Relaxed structures from a DFT study of an O vacancy near the interface of SiO2 on Si(111)

They can include metastable forms and reference structures, such as a clean host or a free molecule. Learned potentials proposed many of the starting structures, and made any amorphous part.

A periodic cell (H12O169Si364), relaxed in HSE06:
545
Lattice="11.5491 13.3358 0 -11.5491 13.3358 0 -0.2515 0.7446 30.4363" pbc="T T T"
Si -2.023 3.598 0.556
Si -2.013 16.953 0.556
Si -0.086 0.279 0.691
Si 0.017 6.904 0.736
Si 3.735 6.907 0.735
Si -5.963 10.333 0.689
Si -1.98 10.257 0.678
Si 1.833 10.28 0.732
Si 5.594 10.362 0.727
Si -3.946 13.547 0.653
Si 7.604 13.542 0.674
Si -0.111 13.62 0.699
Si 0.032 20.205 0.728
Si 3.753 20.262 0.74
Si -2.028 23.537 0.669
Si 1.842 23.614 0.724
Si 1.944 3.467 0.777
Si -7.771 13.745 0.789
Si 3.777 13.728 0.813
Si 1.96 16.787 0.752
Si -5.872 16.934 0.836
Si 5.671 16.928 0.845
Si -3.925 20.29 0.828
Si -3.943 6.855 0.857
Si -0.099 2.501 1.449
Si -3.975 9.17 1.359
Si 9.551 12.448 1.424
Si -3.902 15.799 1.411
Si -0.091 15.846 1.443
Si 7.641 15.795 1.427
Si -1.965 19.149 1.45
Si 1.878 5.726 1.516
Si -1.947 5.793 1.47
Si -7.809 9.149 1.523
Si -0.073 9.139 1.497
Si 3.74 9.145 1.498
Si 7.552 9.206 1.481
Si -9.689 12.52 1.45
Si -5.882 12.526 1.499
Si -2.013 12.474 1.47
Si 1.845 12.522 1.452
Si 5.67 12.539 1.547
Si 1.902 19.049 1.5
Si -5.862 19.171 1.53
Si -0.074 22.46 1.452
Si 5.658 19.149 1.593
Si -7.732 15.849 1.773
Si 3.816 15.838 1.777
Si -0.086 2.492 3.824
Si -1.971 5.797 3.83
Si -0.083 9.143 3.845
Si -3.943 9.159 3.758
Si 7.598 9.175 3.84
Si -9.701 12.497 3.819
Si -2.009 12.481 3.826
Si 1.841 12.499 3.822
Si 9.549 12.47 3.797
Si -3.907 15.808 3.795
Si -0.083 15.832 3.82
Si 7.641 15.805 3.808
Si -1.98 19.143 3.815
Si -0.084 22.473 3.813
Si 1.86 5.778 3.869
Si -7.784 9.149 3.867
Si 3.765 9.15 3.852
Si -5.864 12.498 3.855
Si 5.685 12.503 3.891
Si 1.87 19.109 3.858
Si -5.857 19.167 3.876
Si 5.679 19.155 3.922
Si -7.761 15.827 4.058
Si 3.785 15.825 4.063
Si -3.911 4.698 4.606
Si -2.023 8.037 4.591
Si 1.844 8.021 4.615
Si -5.844 8.058 4.635
Si 5.692 8.054 4.648
Si -7.788 11.381 4.635
Si -3.934 11.366 4.602
Si -0.08 11.375 4.61
Si 3.754 11.379 4.637
Si 7.625 11.387 4.631
Si -1.996 14.705 4.612
Si 9.554 14.691 4.607
Si -3.914 18.038 4.593
Si -0.072 18.038 4.637
Si -2.015 21.375 4.599
Si 1.839 21.353 4.606
Si -0.076 24.703 4.595
Si -0.069 4.693 4.653
Si 3.786 4.731 4.715
Si -9.728 14.7 4.663
Si -5.808 14.701 4.676
Si 1.818 14.701 4.667
Si 5.738 14.707 4.694
Si 3.774 18.057 4.739
Si -3.913 4.707 6.964
Si -0.071 4.702 6.999
Si 3.782 4.719 7.043
Si -2.012 8.038 6.964
Si 1.848 8.03 6.968
Si 5.698 8.049 6.998
Si -5.843 8.054 6.99
Si -7.783 11.377 6.994
Si -3.925 11.363 6.965
Si -0.084 11.373 6.968
Si 3.762 11.375 6.996
Si 7.63 11.374 6.985
Si -9.721 14.696 7.017
Si -5.825 14.697 7.018
Si -2.001 14.705 6.973
Si 1.826 14.696 7.021
Si 5.722 14.701 7.032
Si 9.549 14.698 6.971
Si -3.916 18.045 6.954
Si -0.073 18.041 6.988
Si -2.006 21.374 6.969
Si 1.845 21.365 6.961
Si -0.082 24.706 6.957
Si 3.775 18.051 7.061
Si -2.002 16.931 7.749
Si 1.834 23.586 7.746
Si -0.095 0.242 7.785
Si -2 3.589 7.753
Si 1.85 3.591 7.783
Si -3.927 6.928 7.772
Si -0.078 6.933 7.756
Si 3.773 6.943 7.785
Si -5.849 10.273 7.774
Si -2.001 10.259 7.762
Si 1.831 10.251 7.754
Si 5.699 10.274 7.772
Si -7.773 13.6 7.785
Si -3.909 13.576 7.773
Si -0.098 13.582 7.79
Si 3.773 13.598 7.789
Si 7.641 13.584 7.788
Si -5.826 16.932 7.761
Si 1.84 16.926 7.789
Si 5.723 16.935 7.772
Si -3.927 20.264 7.768
Si -0.075 20.267 7.761
Si 3.776 20.283 7.776
Si -1.996 23.596 7.766
Si -2 3.599 10.101
Si 1.851 3.594 10.13
Si -3.928 6.933 10.137
Si -0.066 6.935 10.115
Si 3.776 6.931 10.127
Si 1.825 10.243 10.106
Si -5.847 10.271 10.13
Si -1.998 10.265 10.129
Si 5.701 10.27 10.128
Si -7.774 13.6 10.15
Si -3.92 13.577 10.123
Si -0.102 13.58 10.146
Si 7.631 13.58 10.133
Si 11.449 13.579 10.142
Si -5.819 16.931 10.104
Si -2.001 16.936 10.098
Si 1.845 16.929 10.134
Si 5.73 16.933 10.112
Si -3.928 20.268 10.134
Si -0.064 20.269 10.118
Si 3.777 20.27 10.121
Si -1.994 23.6 10.131
Si 1.827 23.579 10.1
Si 3.773 13.599 10.153
Si -0.088 2.481 10.881
Si -1.987 5.828 10.884
Si 1.859 5.816 10.911
Si -0.091 9.141 10.944
Si -7.785 9.158 10.876
Si -3.917 9.163 10.917
Si 3.764 9.157 10.877
Si -9.712 12.458 10.881
Si -5.844 12.486 10.934
Si 1.835 12.459 10.885
Si 5.705 12.484 10.935
Si -7.748 15.85 10.888
Si -3.904 15.8 10.885
Si -0.093 15.818 10.886
Si 7.646 15.803 10.891
Si 3.798 15.85 10.887
Si -5.857 19.141 10.908
Si 5.691 19.144 10.91
Si -1.987 19.162 10.883
Si 1.862 19.152 10.912
Si -3.917 22.499 10.913
Si -0.087 22.476 10.943
Si -2.023 12.475 10.962
Si 9.528 12.475 10.963
Si -0.084 2.485 13.223
Si -1.969 5.835 13.231
Si 3.757 9.154 13.214
Si -9.721 12.442 13.225
Si 1.826 12.442 13.228
Si -3.89 15.796 13.232
Si -0.087 15.82 13.228
Si 7.661 15.798 13.235
Si -7.732 15.877 13.234
Si 3.815 15.877 13.232
Si -1.97 19.165 13.229
Si 3.758 22.49 13.214
Si 1.872 5.815 13.27
Si -0.105 9.132 13.321
Si -3.913 9.168 13.278
Si -5.848 12.488 13.299
Si -2.049 12.485 13.334
Si 5.702 12.486 13.299
Si 9.502 12.484 13.334
Si -5.864 19.13 13.266
Si 5.685 19.131 13.268
Si 1.874 19.15 13.271
Si -3.913 22.503 13.273
Si -0.102 22.466 13.319
Si -9.663 14.706 13.833
Si 1.884 14.706 13.833
Si -3.885 4.697 13.929
Si -5.857 8.045 13.941
Si 5.692 8.044 13.938
Si -3.888 18.03 13.93
Si -0.057 4.702 14.017
Si 1.863 8.034 14.046
Si -7.784 11.357 14.022
Si 3.765 11.358 14.022
Si -5.832 14.739 14.027
Si 5.716 14.738 14.02
Si -0.055 18.037 14.019
Si 1.864 21.37 14.048
Si -2.039 8.016 14.136
Si -0.122 11.371 14.068
Si -1.98 14.721 14.116
Si 9.573 14.721 14.11
Si -2.039 21.347 14.124
Si -0.119 24.706 14.065
Si -3.964 11.356 14.182
Si 7.587 11.354 14.183
Si -7.783 18.064 14.177
Si 3.768 18.063 14.179
Si -9.623 14.682 16.115
Si 1.926 14.682 16.114
Si -3.862 17.994 16.243
Si 7.692 17.996 16.241
Si -5.86 8.041 16.254
Si 5.687 8.042 16.252
Si -0.024 4.713 16.363
Si 1.874 8.037 16.398
Si -7.816 11.342 16.367
Si 3.733 11.344 16.367
Si -0.181 11.365 16.425
Si -5.835 14.75 16.372
Si 5.714 14.748 16.362
Si -0.022 18.045 16.366
Si 1.876 21.371 16.4
Si -0.176 24.698 16.422
Si -2.075 7.957 16.534
Si -1.95 14.742 16.509
Si 9.604 14.743 16.5
Si -2.076 21.281 16.517
Si -4.013 11.337 16.6
Si 7.543 11.332 16.603
Si -7.784 18.072 16.62
Si 3.77 18.071 16.622
Si -7.753 13.584 17.022
Si 3.796 13.585 17.02
Si 1.811 3.452 17.143
Si -4.098 6.793 17.145
Si 1.762 10.275 17.09
Si -11.479 13.623 17.055
Si 0.068 13.626 17.057
Si 1.818 16.786 17.145
Si 5.801 16.981 17.147
Si -4.103 20.128 17.144
Si 1.764 23.608 17.094
Si -1.933 3.678 17.23
Si -0.042 6.927 17.167
Si -3.942 13.642 17.185
Si 7.611 13.644 17.167
Si -5.756 16.985 17.154
Si -1.936 17.015 17.229
Si -0.043 20.261 17.163
Si 3.849 7.055 17.296
Si -5.995 10.153 17.268
Si -2.071 10.181 17.313
Si 5.555 10.154 17.267
Si 3.852 20.389 17.298
Si -2.061 23.5 17.296
H -7.812 13.616 18.5
H 3.74 13.622 18.498
O -10.999 13.796 18.633
O 0.551 13.796 18.634
O 1.515 2.998 18.719
O -4.634 6.472 18.695
O 1.649 10.301 18.721
O 1.537 16.327 18.722
O -4.643 19.815 18.695
O 1.651 23.637 18.726
O -4.122 13.847 18.811
O 7.435 13.868 18.791
O -5.425 17.231 18.76
O 6.145 17.218 18.752
O -1.814 3.907 18.868
O 4.135 7.446 18.897
O -6.3 9.846 18.881
O 5.247 9.846 18.879
O -1.823 17.25 18.866
O 4.138 20.78 18.899
O -1.999 23.284 18.941
O -2.03 10.011 18.963
Si 0.181 6.816 19.496
Si -10.346 14.969 19.538
Si 1.208 14.966 19.539
Si 0.175 20.152 19.492
Si -4.993 18.526 19.642
Si 6.57 18.514 19.636
Si -7.002 8.723 19.848
Si 4.544 8.724 19.845
H 1.232 5.841 19.864
H 1.219 19.168 19.858
O -1.272 6.259 20.046
O -1.282 19.603 20.041
O 0.612 8.28 20.103
Si 1.621 9.557 20.144
O 7.993 11.678 20.073
O 0.618 21.61 20.103
Si 1.624 22.889 20.148
Si -2.018 4.816 20.205
O -3.589 11.704 20.188
Si -3.522 13.312 20.195
Si 8.038 13.282 20.153
O -8.993 14.445 20.246
Si -2.03 18.161 20.2
O 9.547 13.796 20.345
O 2.548 14.422 20.258
O -3.61 4.915 20.447
Si -2.654 10.404 20.4
O -2.001 13.805 20.352
O -3.621 18.261 20.446
Si -2.641 23.717 20.358
O 3.149 9.191 20.515
O 3.153 22.526 20.517
O 0.143 1.891 20.722
O 0.143 15.24 20.715
O -6.233 18.735 20.675
O 5.322 18.718 20.658
O -3.568 22.586 21.029
O -6.005 8.479 21.124
O 5.538 8.484 21.125
O -3.555 9.239 21.053
O 1.123 10.641 21.22
O 1.121 23.967 21.228
O -1.486 10.711 21.449
O 7.205 13.783 21.406
O -4.325 13.906 21.43
Si -0.892 14.231 21.435
Si 10.651 14.217 21.435
O -1.491 24.042 21.42
O -1.421 4.141 21.525
O -6.778 14.743 21.544
O 4.77 14.686 21.543
O -1.436 17.484 21.52
Si -8.375 14.809 21.684
Si 3.175 14.781 21.694
O -0.141 12.896 21.931
O -0.152 26.217 21.937
Si -4.827 9.135 22.048
Si 6.719 9.152 22.035
Si -0.105 11.286 22.023
Si -0.117 24.607 22.02
O -8.833 16.3 22.125
O 2.739 16.278 22.132
Si 5.2 18.839 22.266
Si -6.346 18.856 22.285
Si -5.532 14.224 22.415
Si 6.036 14.189 22.396
O 1.409 6.821 22.588
O -5.236 10.587 22.622
O 6.289 10.602 22.611
O 1.402 20.129 22.577
O -4.901 6.069 22.676
O -1.498 15.113 22.657
O 10.034 15.1 22.651
O -4.896 19.428 22.683
O 3.958 6.445 22.788
O -8.897 13.775 22.823
O 2.645 13.763 22.843
O 3.956 19.771 22.752
Si -1.113 3.33 22.872
Si -1.101 16.683 22.863
H 0.612 20.521 22.947
H 0.62 7.221 22.953
O 5.124 17.424 23.041
O -6.41 17.439 23.056
O 0.427 3.431 23.247
O -5.98 12.935 23.239
O 0.445 16.802 23.206
O 5.6 12.96 23.315
O -4.425 8.371 23.44
O 6.597 15.327 23.375
O -4.394 21.735 23.422
Si 1.991 3.384 23.517
O -5.035 15.302 23.492
Si 2.001 16.722 23.509
O -0.002 24.146 23.55
Si 2.559 6.338 23.621
O 0.039 10.843 23.554
Si 2.568 19.666 23.601
Si -5.517 11.548 23.88
Si 6.03 11.537 23.897
Si -4.513 6.864 24.011
Si -4.479 20.231 24.003
O -1.858 3.985 24.13
O 2.452 4.801 24.069
Si 5.984 16.6 24.125
O -1.827 17.338 24.131
O 2.478 18.132 24.067
Si -5.574 16.643 24.18
Si -9.275 14.028 24.384
Si 2.262 14.033 24.401
O -3.119 6.298 24.636
O -10.792 13.578 24.646
O -9.193 15.617 24.64
O 2.321 15.622 24.647
O -3.086 19.656 24.624
O 0.751 13.574 24.671
O -6.738 11.036 24.795
O 4.798 11.04 24.809
O -4.301 17.399 24.788
O 7.215 17.378 24.788
O 7.312 11.687 24.886
O -4.237 11.765 24.862
H -1.701 13.12 24.896
H 9.857 13.115 24.939
O 2.289 24.194 24.943
O 2.352 7.136 25.024
Si 0.71 10.58 24.984
O 2.29 10.871 25.025
O 2.379 20.48 24.996
Si 0.709 23.897 24.966
Si -2.911 4.731 25.066
Si -2.88 18.09 25.062
O 5.809 19.936 25.058
O -5.687 19.99 25.069
O 0.566 9.015 25.301
O -8.243 13.228 25.331
O 5.003 16.193 25.339
O 0.574 22.337 25.314
O 3.305 13.249 25.351
O -6.547 16.363 25.433
Si -8.014 11.645 25.573
Si 3.547 11.672 25.608
Si -0.444 13.066 25.639
Si -0.411 26.397 25.641
O 0.007 24.875 26.042
Si 1.444 7.924 26.1
O -0.025 11.544 26.05
Si 1.474 21.246 26.09
Si 7.533 11.832 26.485
Si -4.04 11.988 26.457
O -2.485 4.604 26.62
O -2.443 17.974 26.613
Si 5.739 19.578 26.641
Si -5.735 19.735 26.671
O -4.082 13.553 26.847
O -2.638 11.315 26.915
O 7.528 13.382 26.934
Si 5.105 16.558 26.909
O 0.364 20.411 26.949
O -2.65 24.4 26.881
O 0.313 7.123 26.963
O -0.562 13.979 26.952
O 11.058 13.97 26.958
Si -6.393 16.741 26.994
O 5.807 18.015 27.03
O -5.631 18.177 27.107
O -4.506 6.998 27.172
O 2.434 8.572 27.207
O -7.805 11.432 27.167
O 3.802 11.499 27.201
O -4.495 20.634 27.156
O 2.47 21.891 27.192
O 4.405 6.877 27.26
O 6.384 11.051 27.293
O -5.208 11.255 27.262
O 4.372 20.112 27.279
O 5.954 15.406 27.641
O 3.669 16.621 27.616
O -5.569 15.574 27.732
O -7.833 16.801 27.702
O -0.61 3.153 27.805
O -0.946 9.366 27.788
O -2.996 15.708 27.791
O 8.522 15.651 27.759
O -0.581 16.501 27.814
Si -2.143 3.651 27.885
O 1.588 15.103 27.949
O -9.918 15.217 27.885
Si -2.104 17.036 27.89
O -0.86 22.652 27.863
Si 0.042 1.69 28.037
O -6.669 9.217 28.016
Si -6.553 10.822 27.998
Si 7.317 14.618 27.954
Si -4.233 14.714 27.959
Si 3.764 21.396 28.024
O -2.091 7.04 28.129
Si -0.659 7.785 28.085
Si 3.707 8.071 28.066
Si -2.263 10.269 28.087
Si 5 10.841 28.066
Si -0.011 15.002 28.053
O -2.075 20.374 28.099
Si -0.603 21.052 28.089
Si -2.337 23.337 28.07
O -3.498 9.228 28.232
O 4.767 9.263 28.211
Si -3.458 21.248 28.217
Si -3.589 7.62 28.305
Si 2.714 15.959 28.722
Si -8.82 16.051 28.723
O -2.376 4.35 29.333
O -2.332 17.74 29.334
O -4.245 14.101 29.45
O -0.349 1.094 29.484
O 0.006 7.63 29.541
O 3.301 7.575 29.535
O -2.098 11.08 29.469
O -6.501 11.333 29.519
O 7.287 14.098 29.475
O -0.45 14.421 29.494
O 0.053 20.832 29.541
O 3.394 21.009 29.535
O -2.352 24.184 29.458
O 1.984 3.854 29.619
O 5.134 11.434 29.551
O 3.531 14.903 29.65
O -8.034 14.954 29.634
O 2.018 17.144 29.601
O -4.207 21.017 29.626
O -4.289 7.236 29.69
H 1.588 10.994 29.677
H 1.624 24.333 29.669
H -6.279 17.672 29.794
H 5.265 17.681 29.801
